Relaxed structures from a DFT study of C on N's site in Si3N4 (P63/m)

They can include metastable forms and reference structures, such as a clean host or a free molecule. Learned potentials proposed many of the starting structures, and made any amorphous part.

A periodic cell (CN95Si72, charge +1), relaxed in HSE06:
168
Lattice="0 -13.173 0 11.4082 -6.5865 0 -3.8027 6.5865 11.6245" pbc="T T T"
N 8.662 -15.371 0.716
Si 10.04 -14.323 0.722
N 5.241 -12.93 0.723
N 1.376 -11.159 0.716
N 8.972 -11.209 0.724
Si -0.222 -10.49 0.722
Si 7.394 -10.494 0.718
N 0 -8.782 0.731
N 4.821 -8.751 0.724
N 7.606 -8.782 0.716
Si 1.59 -8.12 0.722
Si 9.194 -8.11 0.718
Si 6.229 -7.743 0.719
N 1.371 -6.403 0.716
N 9.024 -6.386 0.724
N 5.196 -4.66 0.723
N 0.972 -2.169 0.723
Si 5.468 -14.64 0.792
Si 3.601 -4.002 0.792
Si 2.339 -1.117 0.792
C 3.803 -2.196 1.36
N 10.396 -17.586 2.184
Si 7.898 -15.866 2.183
N 6.374 -15.073 2.187
N 9.994 -13.383 2.184
N 2.261 -13.289 2.187
Si 5.178 -11.98 2.171
Si 9.796 -11.662 2.18
Si 2.186 -11.573 2.183
N 3.796 -10.954 2.18
N 6.586 -10.981 2.18
Si 4.016 -9.239 2.18
N 2.426 -8.55 2.184
N 10.02 -8.566 2.18
N 6.211 -6.799 2.18
Si 1.325 -5.493 2.183
Si 9.005 -5.445 2.18
Si 6.05 -5.08 2.171
N 2.773 -4.571 2.187
N -0.017 -4.409 2.18
N 7.629 -4.397 2.18
Si 0.181 -2.699 2.171
N 3.803 -2.195 3.033
Si 5.476 -14.649 3.563
Si 10.043 -14.321 3.645
N 5.192 -12.957 3.62
N 8.974 -11.209 3.638
Si -0.224 -10.488 3.646
Si 7.395 -10.494 3.635
N 0 -8.782 3.643
N 4.82 -8.753 3.638
N 7.606 -8.782 3.638
Si 1.59 -8.123 3.646
Si 9.193 -8.109 3.635
Si 6.228 -7.744 3.635
N 9.023 -6.384 3.638
N 5.197 -4.604 3.62
Si 3.59 -4.004 3.563
N 1.02 -2.198 3.62
Si 2.343 -1.107 3.564
N 8.666 -15.371 3.65
N 1.373 -11.156 3.65
N 1.369 -6.406 3.65
N 2.789 -4.38 5.041
N 6.201 -1.981 5.041
N 2.418 -0.225 5.041
Si 5.185 -12.01 5.085
Si 2.216 -11.646 5.077
N 3.805 -10.977 5.083
N 6.588 -10.998 5.086
Si 4.014 -9.257 5.092
N 2.428 -8.561 5.099
N -1.405 -6.79 5.099
N 6.195 -6.792 5.086
Si 1.372 -5.431 5.076
Si 8.989 -5.434 5.092
Si -1.595 -5.068 5.092
Si 6.021 -5.072 5.086
N -0.001 -4.39 5.083
N 7.605 -4.393 5.083
Si 0.203 -2.678 5.085
Si 7.82 -2.682 5.076
N -1.374 -1.969 5.086
N -1.022 2.178 5.099
N 3.803 -2.196 6.417
N 8.605 -15.335 6.533
N 5.213 -12.965 6.53
N 1.372 -11.226 6.533
N 8.981 -11.209 6.547
Si 7.397 -10.499 6.541
N 4.816 -8.76 6.547
N 7.605 -8.782 6.536
Si 9.196 -8.104 6.541
Si 6.223 -7.743 6.542
N 1.43 -6.372 6.533
N 9.019 -6.378 6.547
N 5.179 -4.618 6.53
Si 3.6 -3.915 6.513
N 1.016 -2.176 6.53
Si 5.393 -1.511 6.513
Si 2.415 -1.16 6.513
Si -0.208 -10.501 6.55
N 0 -8.782 6.569
Si 1.593 -8.102 6.55
Si -1.385 -7.743 6.55
Si 5.186 -12.015 7.989
N 3.801 -10.979 7.989
N 6.588 -10.997 7.992
Si 4.006 -9.261 7.999
N 2.413 -8.562 8.012
N -1.397 -6.802 8.012
N 6.197 -6.794 7.993
Si 1.388 -5.425 7.986
Si -1.588 -5.073 7.999
Si 6.016 -5.07 7.989
N 0.003 -4.392 7.989
N 2.788 -4.397 7.967
N 7.605 -4.388 7.989
Si 0.207 -2.674 7.989
Si 7.807 -2.672 7.986
N -1.376 -1.969 7.992
N 6.217 -1.973 7.967
N 2.404 -0.216 7.967
Si -2.418 1.161 7.999
Si 2.214 1.511 7.986
N -1.016 2.191 8.012
Si 7.399 -10.501 9.446
N 7.605 -8.782 9.446
Si 6.22 -7.744 9.446
N 1.421 -6.374 9.443
N 5.177 -4.618 9.438
Si 3.597 -3.908 9.427
N 1.018 -2.174 9.438
N 3.803 -2.196 9.4
Si -2.211 -1.515 9.446
Si 5.389 -1.517 9.427
Si 2.422 -1.161 9.427
N 5.213 0.206 9.438
N 1.375 1.956 9.443
N -2.796 4.417 9.443
N 4.807 -8.756 9.453
Si 1.594 -8.097 9.472
Si -1.39 -7.745 9.472
N -2.426 -4.631 9.452
N -2.382 0.215 9.452
Si -0.203 2.668 9.472
N 0 -8.782 9.564
Si 5.188 -12.022 10.894
N 3.804 -10.983 10.898
N 6.587 -11.001 10.895
Si 4.015 -9.27 10.908
N 2.41 -8.562 10.937
N -1.396 -6.805 10.937
N 6.194 -6.79 10.895
Si 1.392 -5.413 10.888
Si -1.585 -5.061 10.908
Si 6.008 -5.068 10.894
N 0.004 -4.387 10.898
N 2.788 -4.393 10.882
N 7.6 -4.389 10.898
Si 0.212 -2.669 10.894
Si 7.794 -2.675 10.888
N -1.372 -1.969 10.895
N 6.213 -1.976 10.882
N 2.408 -0.218 10.882
Si -2.43 1.158 10.908
Si 2.222 1.501 10.888
N -1.014 2.193 10.937

A periodic cell (CN95Si72, charge -1), relaxed in HSE06:
168
Lattice="0 -13.173 0 11.4082 -6.5865 0 -3.8027 6.5865 11.6245" pbc="T T T"
N 8.615 -15.338 0.726
Si 5.395 -14.699 0.723
Si 10.026 -14.327 0.729
N 5.226 -12.975 0.721
N 1.368 -11.215 0.695
N 8.984 -11.19 0.72
Si -0.21 -10.5 0.733
Si 7.395 -10.496 0.727
N 0.001 -8.777 0.721
N 4.822 -8.761 0.723
N 7.606 -8.78 0.729
Si 1.593 -8.104 0.727
Si 9.197 -8.102 0.729
Si 6.222 -7.743 0.73
N 1.401 -6.377 0.724
N 9.01 -6.379 0.727
N 5.17 -4.629 0.73
Si 3.588 -3.918 0.726
N 1.023 -2.174 0.723
N 3.809 -2.208 0.71
Si 2.435 -1.158 0.722
N 3.826 -10.98 2.136
N 10.329 -17.532 2.158
Si 7.811 -15.849 2.179
N 6.223 -15.149 2.178
N 2.439 -13.39 2.157
N 9.977 -13.363 2.172
Si 5.186 -12.018 2.174
Si 2.203 -11.646 2.182
Si 9.818 -11.64 2.175
N 6.6 -11.004 2.179
Si 4.009 -9.271 2.178
N 10.037 -8.55 2.181
N 2.439 -8.532 2.171
N 6.191 -6.796 2.183
Si 1.378 -5.439 2.185
Si 8.977 -5.418 2.176
Si 6.001 -5.071 2.185
N 0.003 -4.384 2.178
N 2.778 -4.412 2.18
N 7.585 -4.391 2.182
Si 0.218 -2.666 2.181
N 8.599 -15.329 3.632
Si 5.39 -14.692 3.633
Si 10.002 -14.305 3.631
N 5.225 -12.966 3.633
C 1.368 -11.165 3.633
N 8.988 -11.188 3.63
Si -0.228 -10.486 3.632
Si 7.399 -10.496 3.632
N 4.823 -8.773 3.633
N 7.608 -8.778 3.634
N -0.045 -8.746 3.631
Si 1.57 -8.147 3.632
Si 9.199 -8.094 3.633
Si 6.219 -7.748 3.634
N 1.403 -6.393 3.632
N 9.01 -6.37 3.633
N 5.162 -4.625 3.635
Si 3.583 -3.906 3.633
N 1.023 -2.162 3.633
N 3.801 -2.195 3.633
Si 2.428 -1.128 3.633
Si 5.187 -12.018 5.091
Si 2.203 -11.646 5.084
N 3.826 -10.98 5.13
N 6.6 -11.003 5.084
Si 4.009 -9.271 5.088
N 2.44 -8.532 5.092
N -1.431 -6.776 5.09
N 6.191 -6.795 5.086
Si 1.377 -5.439 5.079
Si 8.977 -5.418 5.089
Si -1.59 -5.053 5.085
Si 6.001 -5.071 5.085
N 0.003 -4.385 5.083
N 2.778 -4.412 5.087
N 7.585 -4.391 5.085
Si 0.218 -2.666 5.084
Si 7.811 -2.676 5.085
N -1.371 -1.963 5.086
N 6.222 -1.976 5.088
N 2.439 -0.217 5.108
N -1.079 2.227 5.106
N 8.615 -15.339 6.539
N 5.227 -12.974 6.545
N 8.984 -11.189 6.539
Si -0.209 -10.501 6.532
Si 7.395 -10.495 6.537
N 0.001 -8.779 6.539
N 4.823 -8.76 6.543
N 7.606 -8.779 6.539
Si 1.593 -8.106 6.536
Si 9.197 -8.102 6.537
Si -1.381 -7.741 6.532
Si 6.222 -7.742 6.54
N 1.402 -6.379 6.54
N 9.008 -6.379 6.539
N 5.169 -4.628 6.541
Si 3.588 -3.918 6.541
N 1.023 -2.174 6.542
Si 5.395 -1.525 6.542
Si 2.435 -1.158 6.543
N 1.369 -11.216 6.571
N 3.808 -2.208 6.556
Si 5.183 -12.02 7.992
N 3.802 -10.981 8.009
N 6.586 -10.996 7.989
Si 4.014 -9.265 7.992
N 2.431 -8.554 7.991
N -1.409 -6.792 7.987
N 6.198 -6.792 7.994
Si 1.376 -5.433 7.992
Si -1.591 -5.066 7.987
Si 6.013 -5.068 7.991
N -0.001 -4.389 7.99
N 2.781 -4.415 7.995
N 7.604 -4.39 7.99
Si 0.213 -2.673 7.991
Si 7.817 -2.674 7.991
N -1.372 -1.965 7.991
N 6.23 -1.976 7.997
N 2.405 -0.212 8.002
Si -2.421 1.158 7.99
Si 2.208 1.514 8.001
N -1.022 2.179 7.996
Si 7.395 -10.499 9.444
N 0.002 -8.786 9.439
N 4.822 -8.762 9.445
N 7.607 -8.782 9.442
Si 1.592 -8.11 9.442
Si -1.377 -7.744 9.438
Si 6.226 -7.742 9.446
N 1.409 -6.384 9.444
N -2.43 -4.62 9.434
N 5.176 -4.618 9.443
Si 3.59 -3.914 9.446
N 1.02 -2.177 9.446
Si -2.21 -1.519 9.445
Si 5.395 -1.521 9.448
N -2.398 0.206 9.444
N 5.216 0.204 9.447
Si -0.21 2.67 9.444
N -2.784 4.412 9.443
N 3.805 -2.199 9.454
Si 2.425 -1.158 9.45
N 1.373 1.963 9.457
Si 5.186 -12.015 10.899
N 3.802 -10.978 10.905
N 6.583 -10.992 10.892
Si 4.015 -9.262 10.898
N 2.428 -8.563 10.893
N -1.399 -6.798 10.887
N 6.195 -6.79 10.897
Si 1.378 -5.435 10.898
Si -1.596 -5.072 10.889
Si 6.014 -5.065 10.896
N -0.001 -4.394 10.883
N 2.784 -4.413 10.899
N 7.604 -4.388 10.893
Si 0.21 -2.678 10.899
Si 7.819 -2.672 10.898
N -1.372 -1.965 10.895
N 6.233 -1.967 10.901
N 2.398 -0.208 10.902
Si -2.426 1.155 10.897
Si 2.211 1.517 10.905
N -1.022 2.172 10.897

A periodic cell (CN95Si72, net moment 1 μB), relaxed in HSE06:
168
Lattice="0 -13.173 0 11.4082 -6.5865 0 -3.8027 6.5865 11.6245" pbc="T T T"
N 8.643 -15.364 0.726
Si 5.463 -14.646 0.725
Si 10.032 -14.327 0.727
N 5.265 -12.924 0.725
N 1.378 -11.18 0.726
N 8.973 -11.209 0.726
Si -0.213 -10.495 0.727
Si 7.393 -10.495 0.725
N 0 -8.782 0.728
N 4.82 -8.753 0.726
N 7.605 -8.782 0.724
Si 1.59 -8.111 0.727
Si 9.195 -8.11 0.725
Si 6.228 -7.742 0.725
N 1.387 -6.39 0.726
N 9.023 -6.384 0.726
N 5.188 -4.685 0.725
Si 3.599 -3.995 0.725
N 0.954 -2.151 0.725
C 3.803 -2.196 0.726
Si 2.346 -1.119 0.725
N 10.394 -17.587 2.182
Si 7.838 -15.855 2.183
N 6.276 -15.116 2.185
N 2.348 -13.353 2.185
N 9.995 -13.381 2.182
Si 5.191 -11.999 2.18
Si 9.809 -11.657 2.18
Si 2.207 -11.63 2.183
N 3.803 -10.969 2.18
N 6.589 -10.978 2.185
Si 4.014 -9.253 2.18
N 2.428 -8.552 2.182
N 10.016 -8.565 2.186
N 6.212 -6.804 2.186
Si 1.363 -5.447 2.183
Si 8.993 -5.437 2.18
Si 6.027 -5.082 2.18
N 2.785 -4.464 2.185
N -0.008 -4.395 2.18
N 7.613 -4.396 2.18
Si 0.191 -2.678 2.18
N 8.64 -15.36 3.639
Si 5.404 -14.686 3.618
Si 10.031 -14.327 3.637
N 5.208 -12.962 3.627
N 1.376 -11.184 3.639
N 8.978 -11.207 3.636
Si -0.213 -10.496 3.637
Si 7.397 -10.495 3.638
N 0 -8.782 3.638
N 4.819 -8.758 3.636
N 7.605 -8.782 3.647
Si 1.59 -8.111 3.637
Si 9.193 -8.107 3.638
Si 6.227 -7.745 3.638
N 1.392 -6.389 3.639
N 9.019 -6.381 3.636
N 5.184 -4.616 3.627
Si 3.593 -3.924 3.618
N 1.016 -2.182 3.627
N 3.803 -2.196 3.567
Si 2.411 -1.15 3.618
Si 5.183 -12.018 5.084
Si 2.211 -11.651 5.085
N 3.802 -10.977 5.087
N 6.586 -10.998 5.088
Si 4.013 -9.261 5.087
N 2.427 -8.557 5.091
N -1.409 -6.793 5.091
N 6.197 -6.791 5.088
Si 1.379 -5.433 5.085
Si 8.987 -5.431 5.087
Si -1.591 -5.068 5.087
Si 6.015 -5.066 5.084
N 0 -4.392 5.087
N 2.786 -4.411 5.076
N 7.606 -4.391 5.087
Si 0.211 -2.676 5.084
Si 7.818 -2.676 5.085
N -1.374 -1.971 5.088
N 6.23 -1.969 5.076
N 2.393 -0.207 5.076
N -1.018 2.176 5.091
N 8.623 -15.348 6.539
N 5.211 -12.969 6.535
N 1.374 -11.205 6.539
N 8.98 -11.205 6.539
Si -0.21 -10.5 6.544
Si 7.395 -10.499 6.54
N 4.82 -8.761 6.539
N 7.605 -8.782 6.542
Si 1.592 -8.106 6.544
Si 9.197 -8.107 6.54
Si -1.382 -7.741 6.544
Si 6.224 -7.741 6.54
N 1.411 -6.381 6.539
N 9.017 -6.381 6.539
N 5.177 -4.616 6.536
Si 3.592 -3.913 6.53
N 1.02 -2.176 6.536
N 3.803 -2.196 6.514
Si 5.395 -1.52 6.53
Si 2.421 -1.154 6.53
N 0 -8.782 6.558
Si 5.184 -12.019 7.989
N 3.803 -10.978 7.99
N 6.587 -11 7.99
Si 4.015 -9.263 7.993
N 2.426 -8.556 7.999
N -1.409 -6.794 7.999
N 6.195 -6.791 7.99
Si 1.381 -5.43 7.991
Si -1.591 -5.065 7.992
Si 6.013 -5.067 7.989
N 0.001 -4.391 7.99
N 2.784 -4.41 7.984
N 7.605 -4.391 7.99
Si 0.211 -2.675 7.989
Si 7.815 -2.676 7.991
N -1.373 -1.969 7.99
N 6.229 -1.971 7.984
N 2.395 -0.206 7.984
Si -2.424 1.154 7.992
Si 2.212 1.519 7.991
N -1.017 2.177 7.999
Si 7.392 -10.496 9.442
N 4.837 -8.773 9.438
N 7.605 -8.782 9.446
Si 6.228 -7.741 9.442
N 1.407 -6.375 9.447
N -2.426 -4.598 9.438
N 5.175 -4.619 9.441
Si 3.594 -3.908 9.435
N 1.018 -2.172 9.441
N 3.803 -2.196 9.422
Si -2.212 -1.524 9.442
Si 5.39 -1.52 9.435
Si 2.424 -1.159 9.435
N -2.411 0.198 9.438
N 5.215 0.204 9.441
N 1.381 1.969 9.447
N -2.788 4.406 9.447
N 0 -8.782 9.509
Si 1.601 -8.1 9.457
Si -1.392 -7.737 9.457
Si -0.21 2.663 9.457
Si 5.19 -12.024 10.896
N 3.81 -10.983 10.896
N 6.591 -11.001 10.897
Si 4.035 -9.269 10.894
N 2.473 -8.53 10.89
N -1.455 -6.767 10.89
N 6.191 -6.794 10.897
Si 1.388 -5.413 10.894
Si 6.006 -5.07 10.896
Si -1.596 -5.044 10.894
N 0.001 -4.382 10.896
N 2.786 -4.391 10.888
N 7.597 -4.395 10.896
Si 0.212 -2.667 10.896
Si 7.796 -2.678 10.894
N -1.374 -1.965 10.897
N 6.212 -1.979 10.888
N 2.41 -0.217 10.888
Si -2.439 1.14 10.894
Si 2.224 1.504 10.894
N -1.018 2.123 10.89

A periodic cell (CN95Si72, charge -1), relaxed in HSE06:
168
Lattice="0 -13.173 0 11.4082 -6.5865 0 -3.8027 6.5865 11.6245" pbc="T T T"
N 8.646 -15.369 0.726
Si 5.397 -14.683 0.726
Si 10.029 -14.329 0.727
N 5.267 -12.93 0.726
N 1.381 -11.174 0.726
N 8.974 -11.208 0.725
Si -0.21 -10.497 0.727
Si 7.391 -10.497 0.725
N 0 -8.782 0.725
N 4.82 -8.754 0.726
N 7.606 -8.782 0.726
Si 1.59 -8.107 0.727
Si 9.197 -8.111 0.725
Si 6.228 -7.739 0.725
N 1.38 -6.39 0.726
N 9.022 -6.384 0.725
N 5.182 -4.683 0.726
Si 3.599 -3.919 0.726
C 3.803 -2.196 0.726
N 0.959 -2.147 0.726
Si 2.412 -1.157 0.726
N 10.396 -17.59 2.181
Si 7.829 -15.849 2.183
N 6.281 -15.111 2.189
N 2.34 -13.352 2.189
N 9.991 -13.381 2.181
Si 5.188 -12.011 2.175
Si 9.813 -11.655 2.179
Si 2.206 -11.641 2.183
N 3.803 -10.97 2.183
N 6.586 -10.979 2.186
Si 4.014 -9.258 2.179
N 10.017 -8.567 2.186
N 2.43 -8.548 2.181
N 6.213 -6.801 2.186
Si 1.373 -5.443 2.183
Si 8.989 -5.434 2.179
Si 6.018 -5.074 2.175
N 2.787 -4.471 2.189
N -0.007 -4.395 2.183
N 7.612 -4.395 2.183
Si 0.203 -2.675 2.175
N 8.645 -15.365 3.641
Si 5.397 -14.697 3.617
Si 10.031 -14.328 3.636
N 5.208 -12.965 3.629
N 1.379 -11.176 3.641
N 8.977 -11.206 3.634
Si -0.212 -10.496 3.636
Si 7.395 -10.496 3.636
N 0 -8.782 3.631
N 4.821 -8.758 3.634
N 7.605 -8.782 3.648
Si 1.59 -8.109 3.636
Si 9.195 -8.108 3.636
Si 6.227 -7.743 3.636
N 1.384 -6.391 3.641
N 9.018 -6.382 3.634
N 5.182 -4.614 3.629
Si 3.587 -3.913 3.617
N 1.018 -2.181 3.629
Si 2.424 -1.151 3.617
N 3.803 -2.196 3.671
Si 5.181 -12.022 5.081
Si 2.209 -11.65 5.086
N 3.803 -10.977 5.088
N 6.585 -10.999 5.087
Si 4.014 -9.262 5.086
N 2.431 -8.553 5.089
N -1.413 -6.791 5.089
N 6.196 -6.79 5.087
Si 1.38 -5.435 5.086
Si 8.986 -5.432 5.086
Si -1.591 -5.067 5.086
Si 6.013 -5.062 5.081
N -0.001 -4.392 5.088
N 2.785 -4.419 5.082
N 7.606 -4.391 5.088
Si 0.215 -2.676 5.081
Si 7.82 -2.674 5.086
N -1.373 -1.971 5.087
N 6.237 -1.965 5.082
N 2.386 -0.202 5.082
N -1.017 2.171 5.089
N 8.627 -15.351 6.542
N 5.211 -12.969 6.536
N 1.375 -11.199 6.542
N 8.98 -11.201 6.537
Si -0.212 -10.498 6.544
Si 7.394 -10.499 6.538
N 0 -8.782 6.529
N 4.824 -8.763 6.537
N 7.605 -8.782 6.542
Si 1.592 -8.108 6.544
Si 9.198 -8.107 6.538
Si -1.38 -7.74 6.544
Si 6.225 -7.74 6.538
N 1.406 -6.383 6.542
N 9.013 -6.383 6.537
N 5.177 -4.615 6.536
Si 3.589 -3.912 6.532
N 1.021 -2.176 6.536
N 3.803 -2.196 6.543
Si 5.396 -1.523 6.532
Si 2.424 -1.152 6.532
Si 5.182 -12.02 7.989
N 3.804 -10.978 7.988
N 6.587 -11.001 7.989
Si 4.016 -9.261 7.992
N 2.434 -8.551 7.994
N -1.417 -6.79 7.994
N 6.193 -6.791 7.989
Si 1.379 -5.435 7.995
Si -1.593 -5.065 7.992
Si 6.013 -5.065 7.989
N 0 -4.39 7.988
N 2.782 -4.413 7.987
N 7.605 -4.392 7.988
Si 0.213 -2.675 7.989
Si 7.82 -2.675 7.995
N -1.372 -1.968 7.989
N 6.233 -1.971 7.987
N 2.393 -0.203 7.987
Si -2.423 1.153 7.992
Si 2.21 1.523 7.995
N -1.017 2.167 7.994
Si 7.393 -10.496 9.442
N 0 -8.782 9.404
N 4.843 -8.778 9.436
N 7.606 -8.782 9.444
Si 6.228 -7.741 9.442
N 1.405 -6.378 9.448
N -2.424 -4.59 9.436
N 5.174 -4.619 9.441
Si 3.591 -3.909 9.438
N 1.018 -2.172 9.441
N 3.803 -2.196 9.43
Si -2.212 -1.523 9.442
Si 5.392 -1.522 9.438
Si 2.425 -1.156 9.438
N -2.418 0.195 9.436
N 5.216 0.204 9.441
N 1.38 1.972 9.448
N -2.784 4.405 9.448
Si 1.594 -8.11 9.46
Si -1.379 -7.738 9.46
Si -0.215 2.674 9.46
Si 5.186 -12.021 10.896
N 3.81 -10.981 10.894
N 6.593 -11.004 10.896
Si 4.026 -9.262 10.895
N 2.478 -8.524 10.887
N -1.462 -6.765 10.887
N 6.188 -6.794 10.896
Si 1.385 -5.425 10.901
Si -1.597 -5.055 10.895
Si 6.01 -5.068 10.896
N 0 -4.383 10.894
N 2.783 -4.392 10.889
N 7.599 -4.395 10.894
Si 0.212 -2.671 10.896
Si 7.808 -2.674 10.901
N -1.372 -1.962 10.896
N 6.215 -1.98 10.889
N 2.411 -0.214 10.889
Si -2.429 1.144 10.894
Si 2.215 1.512 10.901
N -1.015 2.116 10.887

A periodic cell (CN95Si72, net moment 1 μB), relaxed in HSE06:
168
Lattice="0 -13.173 0 11.4082 -6.5865 0 -3.8027 6.5865 11.6245" pbc="T T T"
N 8.619 -15.345 0.726
Si 5.395 -14.695 0.723
Si 10.023 -14.326 0.726
N 5.219 -12.97 0.723
N 1.374 -11.209 0.686
N 8.984 -11.192 0.72
Si -0.212 -10.502 0.722
Si 7.397 -10.495 0.723
N -0.004 -8.783 0.728
N 4.818 -8.754 0.725
N 7.605 -8.78 0.728
Si 1.587 -8.111 0.726
Si 9.198 -8.106 0.726
Si 6.225 -7.74 0.729
N 1.409 -6.383 0.729
N 9.011 -6.381 0.725
N 5.172 -4.621 0.733
Si 3.589 -3.913 0.727
N 1.019 -2.175 0.722
N 3.805 -2.199 0.718
Si 2.425 -1.162 0.713
Si 2.241 -11.659 2.121
N 10.352 -17.561 2.166
Si 7.811 -15.849 2.177
N 6.227 -15.142 2.178
N 2.405 -13.387 2.164
N 9.982 -13.364 2.172
Si 5.199 -12.019 2.174
Si 9.817 -11.639 2.173
N 3.827 -10.973 2.15
N 6.599 -10.999 2.178
Si 4.016 -9.259 2.178
N 2.419 -8.569 2.183
N 10.036 -8.552 2.179
N 6.194 -6.792 2.183
Si 1.381 -5.428 2.179
Si 8.97 -5.43 2.175
Si 6.003 -5.067 2.185
N 0.003 -4.385 2.177
N 2.78 -4.405 2.18
N 7.591 -4.39 2.182
Si 0.214 -2.668 2.178
N 8.617 -15.345 3.631
Si 5.394 -14.691 3.632
Si 10.001 -14.297 3.63
N 5.216 -12.964 3.631
C 1.37 -11.177 3.632
N 8.987 -11.19 3.628
Si 7.401 -10.493 3.63
Si -0.284 -10.438 3.632
N 4.82 -8.76 3.633
N 7.607 -8.778 3.633
N -0.026 -8.736 3.631
Si 1.581 -8.1 3.632
Si 9.199 -8.101 3.632
Si 6.225 -7.74 3.635
N 1.416 -6.375 3.632
N 9.009 -6.376 3.632
N 5.166 -4.619 3.636
Si 3.586 -3.906 3.634
N 1.021 -2.164 3.632
N 3.803 -2.192 3.632
Si 2.427 -1.145 3.632
Si 5.199 -12.019 5.088
Si 2.241 -11.659 5.143
N 3.827 -10.973 5.115
N 6.599 -10.998 5.082
Si 4.016 -9.258 5.088
N 2.419 -8.569 5.08
N -1.426 -6.778 5.087
N 6.194 -6.791 5.087
Si 1.381 -5.428 5.086
Si 8.97 -5.43 5.09
Si -1.591 -5.053 5.083
Si 6.003 -5.067 5.087
N 0.003 -4.385 5.083
N 2.781 -4.405 5.088
N 7.591 -4.39 5.084
Si 0.214 -2.668 5.085
Si 7.811 -2.676 5.086
N -1.372 -1.965 5.085
N 6.227 -1.969 5.085
N 2.405 -0.213 5.099
N -1.056 2.198 5.097
N 8.619 -15.346 6.536
N 5.219 -12.969 6.539
N 8.983 -11.192 6.534
Si -0.212 -10.503 6.542
Si 7.396 -10.494 6.537
N -0.004 -8.784 6.533
N 4.818 -8.753 6.541
N 7.605 -8.779 6.538
Si 1.587 -8.111 6.538
Si 9.197 -8.106 6.539
Si -1.385 -7.741 6.532
Si 6.225 -7.738 6.541
N 1.41 -6.384 6.535
N 9.01 -6.381 6.54
N 5.172 -4.62 6.541
Si 3.59 -3.913 6.542
N 1.019 -2.175 6.542
N 3.805 -2.199 6.546
Si 5.395 -1.522 6.54
N 1.374 -11.21 6.579
Si 2.425 -1.161 6.55
Si 5.184 -12.019 7.992
N 3.803 -10.979 8.003
N 6.584 -10.995 7.986
Si 4.013 -9.262 7.993
N 2.427 -8.559 7.99
N -1.409 -6.793 7.984
N 6.198 -6.791 7.994
Si 1.381 -5.435 7.99
Si -1.591 -5.067 7.98
Si 6.013 -5.067 7.992
N 0.001 -4.393 7.987
N 2.782 -4.413 7.993
N 7.604 -4.391 7.99
Si 0.211 -2.676 7.993
Si 7.816 -2.676 7.99
N -1.374 -1.969 7.992
N 6.23 -1.973 7.993
N 2.399 -0.209 8.002
Si -2.424 1.154 7.994
Si 2.211 1.516 8.019
N -1.021 2.174 7.996
Si 7.393 -10.499 9.439
N 0 -8.786 9.439
N 4.821 -8.761 9.445
N 7.605 -8.783 9.444
Si 1.591 -8.11 9.443
Si -1.379 -7.745 9.435
Si 6.225 -7.741 9.445
N 1.41 -6.384 9.442
N -2.431 -4.618 9.426
N 5.176 -4.617 9.443
Si 3.591 -3.913 9.445
N 1.019 -2.176 9.447
N 3.804 -2.198 9.449
Si -2.212 -1.521 9.445
Si 5.395 -1.522 9.445
N -2.395 0.204 9.446
N 5.213 0.204 9.444
Si -0.213 2.672 9.448
N -2.784 4.41 9.441
Si 2.424 -1.158 9.452
N 1.372 1.967 9.463
Si 5.183 -12.019 10.896
N 3.802 -10.978 10.903
N 6.584 -10.998 10.891
Si 4.013 -9.262 10.897
N 2.427 -8.56 10.895
N -1.404 -6.796 10.886
N 6.195 -6.791 10.898
Si 1.381 -5.434 10.895
Si -1.592 -5.071 10.87
Si 6.014 -5.066 10.895
N 0 -4.393 10.887
N 2.783 -4.411 10.898
N 7.606 -4.392 10.896
Si 0.21 -2.676 10.898
Si 7.816 -2.676 10.895
N -1.376 -1.971 10.898
N 6.232 -1.97 10.898
N 2.397 -0.206 10.902
Si -2.424 1.152 10.899
Si 2.211 1.519 10.91
N -1.023 2.174 10.9
